Relaxed structures from a DFT study of Hacac adsorbed on Al/Sc-terminated Al3Sc(111)

They can include metastable forms and reference structures, such as a clean host or a free molecule. Learned potentials proposed many of the starting structures, and made any amorphous part.

A slab (Al48C5H8O2Sc16), relaxed in rev-vdW-DF2 with the first 32 atoms held:
79
Lattice="11.5808 0 0 -5.7904 10.0292 0 0 0 25" pbc="T T F"
Sc 0 0 6
Al 2.895 0 6
Sc 5.79 0 6
Al 8.686 0 6
Al -1.448 2.507 6
Al 1.448 2.507 6
Al 4.343 2.507 6
Al 7.238 2.507 6
Sc -2.895 5.015 6
Al 0 5.015 6
Sc 2.895 5.015 6
Al 5.79 5.015 6
Al -4.343 7.522 6
Al -1.448 7.522 6
Al 1.448 7.522 6
Al 4.343 7.522 6
Al 1.448 0.836 8.364
Al 4.343 0.836 8.364
Al 7.238 0.836 8.364
Al 10.133 0.836 8.364
Sc 0 3.343 8.364
Al 2.895 3.343 8.364
Sc 5.79 3.343 8.364
Al 8.686 3.343 8.364
Al -1.448 5.85 8.364
Al 1.448 5.85 8.364
Al 4.343 5.85 8.364
Al 7.238 5.85 8.364
Sc -2.895 8.358 8.364
Al 0 8.358 8.364
Sc 2.895 8.358 8.364
Al 5.79 8.358 8.364
Al 0.002 1.693 10.741
Sc 2.891 1.666 10.714
Al 4.345 4.173 10.741
Sc -0.011 6.677 10.697
Sc 5.77 6.723 10.685
Al 4.339 9.191 10.702
Al 5.771 1.69 10.8
Sc 8.66 1.696 10.782
Al 1.394 4.142 10.762
Al -1.452 4.184 10.777
Al 7.207 4.195 10.812
Al -2.906 6.694 10.799
Al 2.875 6.73 10.763
Al -4.299 9.173 10.76
Al -1.469 9.172 10.783
Al 1.458 9.193 10.796
Sc 2.871 4.988 13.03
Sc 5.807 9.997 13.026
Al -1.328 2.466 13.089
Al 5.689 5.073 13.066
Al 2.969 9.919 13.113
Sc 0.004 10 13.137
Al 4.332 2.499 13.196
Al 0.007 4.972 13.203
Al -4.328 7.534 13.206
Al -1.459 7.517 13.243
Al 1.443 7.456 13.175
Al 1.449 2.48 13.262
Sc 8.666 4.963 13.266
Al 4.301 7.522 13.251
Al -2.903 9.98 13.252
Al 7.093 2.59 13.411
O 7.459 0.748 14.376
C 7.569 3.388 15.377
O 8.676 4.42 15.402
H -2.053 3.954 15.539
C 7.855 0.931 15.7
H 6.192 5.057 15.687
H 3.07 9.086 15.977
C 7.997 2.188 16.15
H 5.524 3.459 16.098
C 6.434 4.075 16.126
H 1.382 9.101 16.514
C 2.301 9.708 16.469
H 8.303 2.333 17.194
H 6.722 4.238 17.181
H 2.629 9.94 17.49

A slab (Al48C5H8O2Sc16), relaxed in rev-vdW-DF2 with the first 32 atoms held:
79
Lattice="11.5808 0 0 -5.7904 10.0292 0 0 0 25" pbc="T T F"
Sc 0 0 6
Al 2.895 0 6
Sc 5.79 0 6
Al 8.686 0 6
Al -1.448 2.507 6
Al 1.448 2.507 6
Al 4.343 2.507 6
Al 7.238 2.507 6
Sc -2.895 5.015 6
Al 0 5.015 6
Sc 2.895 5.015 6
Al 5.79 5.015 6
Al -4.343 7.522 6
Al -1.448 7.522 6
Al 1.448 7.522 6
Al 4.343 7.522 6
Al 1.448 0.836 8.364
Al 4.343 0.836 8.364
Al 7.238 0.836 8.364
Al 10.133 0.836 8.364
Sc 0 3.343 8.364
Al 2.895 3.343 8.364
Sc 5.79 3.343 8.364
Al 8.686 3.343 8.364
Al -1.448 5.85 8.364
Al 1.448 5.85 8.364
Al 4.343 5.85 8.364
Al 7.238 5.85 8.364
Sc -2.895 8.358 8.364
Al 0 8.358 8.364
Sc 2.895 8.358 8.364
Al 5.79 8.358 8.364
Sc 2.904 1.645 10.694
Sc 8.679 1.678 10.716
Al -1.494 4.167 10.72
Sc 5.773 6.689 10.686
Al -4.324 9.165 10.746
Al -1.473 9.191 10.749
Al 1.446 9.21 10.713
Al 0.001 1.692 10.763
Al 5.79 1.736 10.756
Al 1.429 4.153 10.807
Al 4.336 4.174 10.798
Al 7.202 4.177 10.794
Al -2.91 6.703 10.809
Sc -0.023 6.682 10.813
Al 2.889 6.7 10.776
Al 4.287 9.169 10.775
Sc 5.81 0.063 13.017
Sc 5.799 10 13.037
Al -0.025 4.862 13.073
Al 7.215 7.539 13.118
Al 1.537 7.741 13.064
Al 1.479 2.373 13.155
Al -1.404 2.483 13.187
Al 4.356 2.541 13.242
Al 7.216 2.53 13.247
Sc -2.877 5.015 13.219
Sc 2.841 5.022 13.197
Al 5.764 5.005 13.226
Al 4.345 7.529 13.242
Al -2.856 9.968 13.214
Al 8.708 0.042 13.274
Al -1.354 7.581 13.424
O 1.088 5.208 14.55
O -2.162 5.385 15.233
C -1.512 6.74 15.383
C 0.936 5.92 15.705
H -3.45 7.631 15.839
H -1.921 4.803 15.981
H 3.027 6.283 15.991
C -0.187 6.598 16.054
C -2.44 7.561 16.267
H -2.051 8.586 16.376
C 2.166 5.878 16.556
H 2.411 4.836 16.821
H -0.097 7.143 17
H -2.517 7.111 17.275
H 2.049 6.465 17.475

A slab (Al48C5H8O2Sc16), relaxed in rev-vdW-DF2 with the first 32 atoms held:
79
Lattice="11.5808 0 0 -5.7904 10.0292 0 0 0 25" pbc="T T F"
Sc 0 0 6
Al 2.895 0 6
Sc 5.79 0 6
Al 8.686 0 6
Al -1.448 2.507 6
Al 1.448 2.507 6
Al 4.343 2.507 6
Al 7.238 2.507 6
Sc -2.895 5.015 6
Al 0 5.015 6
Sc 2.895 5.015 6
Al 5.79 5.015 6
Al -4.343 7.522 6
Al -1.448 7.522 6
Al 1.448 7.522 6
Al 4.343 7.522 6
Al 1.448 0.836 8.364
Al 4.343 0.836 8.364
Al 7.238 0.836 8.364
Al 10.133 0.836 8.364
Sc 0 3.343 8.364
Al 2.895 3.343 8.364
Sc 5.79 3.343 8.364
Al 8.686 3.343 8.364
Al -1.448 5.85 8.364
Al 1.448 5.85 8.364
Al 4.343 5.85 8.364
Al 7.238 5.85 8.364
Sc -2.895 8.358 8.364
Al 0 8.358 8.364
Sc 2.895 8.358 8.364
Al 5.79 8.358 8.364
Sc 2.884 1.675 10.686
Al -1.452 4.19 10.716
Al 4.364 4.163 10.749
Al 7.214 4.182 10.746
Sc -0.005 6.685 10.738
Sc 5.798 6.671 10.706
Al 1.399 9.187 10.714
Al -0.015 1.704 10.797
Al 5.777 1.695 10.811
Sc 8.655 1.678 10.771
Al 1.406 4.159 10.777
Al -2.892 6.743 10.762
Al 2.899 6.733 10.787
Al -4.334 9.186 10.779
Al -1.475 9.188 10.797
Al 4.337 9.181 10.775
Sc -2.869 5.042 13.023
Sc 2.911 5.005 13.042
Al 2.896 9.889 13.021
Sc 0.001 0 13.128
Al 4.329 2.542 13.115
Al -1.425 2.626 13.145
Sc 5.818 0.01 13.231
Al 1.47 2.521 13.23
Al 5.832 4.962 13.209
Al 1.496 7.511 13.245
Al 4.38 7.454 13.221
Al -2.908 10.013 13.215
Al 0.016 4.995 13.283
Al -4.316 7.54 13.257
Al -1.463 7.532 13.266
Al 7.312 2.555 13.434
O 9.86 0.82 14.306
O 6.247 0.431 15.314
C 7.127 1.683 15.393
C 9.584 0.901 15.663
H 5.359 2.891 15.829
H 0.808 9.785 15.927
C 8.378 1.293 16.12
H 0.032 1.192 16.265
C 6.338 2.652 16.268
H 5.278 9.528 16.299
H 6.895 3.595 16.384
C 10.757 0.538 16.51
H 8.305 1.336 17.217
H 6.171 2.219 17.272
H 10.533 0.628 17.58

A slab (Al48C5H8O2Sc16), relaxed in rev-vdW-DF2 with the first 32 atoms held:
79
Lattice="11.5808 0 0 -5.7904 10.0292 0 0 0 25" pbc="T T F"
Sc 0 0 6
Al 2.895 0 6
Sc 5.79 0 6
Al 8.686 0 6
Al -1.448 2.507 6
Al 1.448 2.507 6
Al 4.343 2.507 6
Al 7.238 2.507 6
Sc -2.895 5.015 6
Al 0 5.015 6
Sc 2.895 5.015 6
Al 5.79 5.015 6
Al -4.343 7.522 6
Al -1.448 7.522 6
Al 1.448 7.522 6
Al 4.343 7.522 6
Al 1.448 0.836 8.364
Al 4.343 0.836 8.364
Al 7.238 0.836 8.364
Al 10.133 0.836 8.364
Sc 0 3.343 8.364
Al 2.895 3.343 8.364
Sc 5.79 3.343 8.364
Al 8.686 3.343 8.364
Al -1.448 5.85 8.364
Al 1.448 5.85 8.364
Al 4.343 5.85 8.364
Al 7.238 5.85 8.364
Sc -2.895 8.358 8.364
Al 0 8.358 8.364
Sc 2.895 8.358 8.364
Al 5.79 8.358 8.364
Sc 2.877 1.67 10.704
Al 4.327 4.179 10.734
Sc -0.008 6.684 10.709
Sc 5.783 6.705 10.691
Al 4.351 9.185 10.698
Al -0.004 1.701 10.75
Al 5.77 1.709 10.816
Sc 8.657 1.694 10.795
Al -1.452 4.185 10.773
Al 1.386 4.153 10.761
Al 7.215 4.193 10.797
Al -2.9 6.701 10.795
Al 2.884 6.75 10.776
Al -4.302 9.171 10.762
Al -1.462 9.186 10.795
Al 1.437 9.2 10.763
Sc 2.853 5.017 13.035
Al 3.017 9.841 13.008
Sc -5.761 9.994 13.037
Al -1.354 2.462 13.128
Al 4.283 2.559 13.136
Al 5.676 5.036 13.071
Sc 5.833 0.026 13.188
Al -0.002 4.976 13.193
Al -4.314 7.546 13.202
Al -1.449 7.546 13.235
Al 1.445 7.504 13.222
Al -2.889 9.997 13.243
Al 1.433 2.496 13.273
Sc 8.657 4.975 13.251
Al 4.349 7.488 13.3
Al 7.154 2.651 13.398
O 6.959 1.132 14.615
C 7.805 3.64 15.37
H -1.853 4.258 15.444
O 8.84 4.686 15.435
C 7.738 1.203 15.741
H 6.334 5.223 15.7
H 2.517 9.165 15.857
H 5.734 3.576 16.025
C 8.262 2.405 16.06
C 6.61 4.236 16.108
C 2.108 9.962 16.502
H 1.128 9.61 16.864
H 8.887 2.504 16.955
H 6.857 4.361 17.178
H 8.565 0.077 17.362

A slab (Al48C5H8O2Sc16), relaxed in rev-vdW-DF2 with the first 32 atoms held:
79
Lattice="11.5808 0 0 -5.7904 10.0292 0 0 0 25" pbc="T T F"
Sc 0 0 6
Al 2.895 0 6
Sc 5.79 0 6
Al 8.686 0 6
Al -1.448 2.507 6
Al 1.448 2.507 6
Al 4.343 2.507 6
Al 7.238 2.507 6
Sc -2.895 5.015 6
Al 0 5.015 6
Sc 2.895 5.015 6
Al 5.79 5.015 6
Al -4.343 7.522 6
Al -1.448 7.522 6
Al 1.448 7.522 6
Al 4.343 7.522 6
Al 1.448 0.836 8.364
Al 4.343 0.836 8.364
Al 7.238 0.836 8.364
Al 10.133 0.836 8.364
Sc 0 3.343 8.364
Al 2.895 3.343 8.364
Sc 5.79 3.343 8.364
Al 8.686 3.343 8.364
Al -1.448 5.85 8.364
Al 1.448 5.85 8.364
Al 4.343 5.85 8.364
Al 7.238 5.85 8.364
Sc -2.895 8.358 8.364
Al 0 8.358 8.364
Sc 2.895 8.358 8.364
Al 5.79 8.358 8.364
Sc 8.663 1.667 10.693
Al -1.442 4.179 10.734
Al 1.415 4.184 10.739
Al 4.349 4.16 10.749
Al -2.908 6.709 10.746
Sc 5.77 6.667 10.693
Al -1.452 9.18 10.729
Al 1.483 9.173 10.745
Al -0.007 1.699 10.814
Sc 2.873 1.664 10.806
Al 5.778 1.699 10.754
Al 7.183 4.15 10.762
Sc -0.009 6.691 10.752
Al 2.895 6.741 10.762
Al -4.323 9.182 10.837
Al 4.355 9.201 10.797
Sc 2.903 5.044 13.023
Sc 8.677 5.021 13.031
Sc 0.034 10.022 13.026
Al 10.059 2.595 13.056
Al 7.242 7.428 13.09
Al 4.388 2.535 13.191
Al 0.003 5.01 13.249
Al -1.462 7.539 13.247
Al 4.325 7.539 13.218
Al 2.875 9.986 13.159
Sc 0.074 0.075 13.289
Al 7.228 2.517 13.272
Al 1.378 2.648 13.271
Al 5.777 4.985 13.27
Al 1.485 7.542 13.257
Al -2.762 9.949 13.281
O 1.804 0.055 14.682
C 1.224 1.354 15.047
C -0.14 1.073 15.602
H -0.829 1.918 15.675
H 3.113 2.276 15.683
H -4.673 9.051 15.924
C 2.103 2.071 16.073
C 5.257 9.942 16.226
H 1.646 3.03 16.359
H 3.435 8.836 16.43
O 6.055 8.866 16.402
H 9.039 0.578 16.615
C 3.903 9.752 16.825
H 2.197 1.443 16.978
H 4.001 9.627 17.915
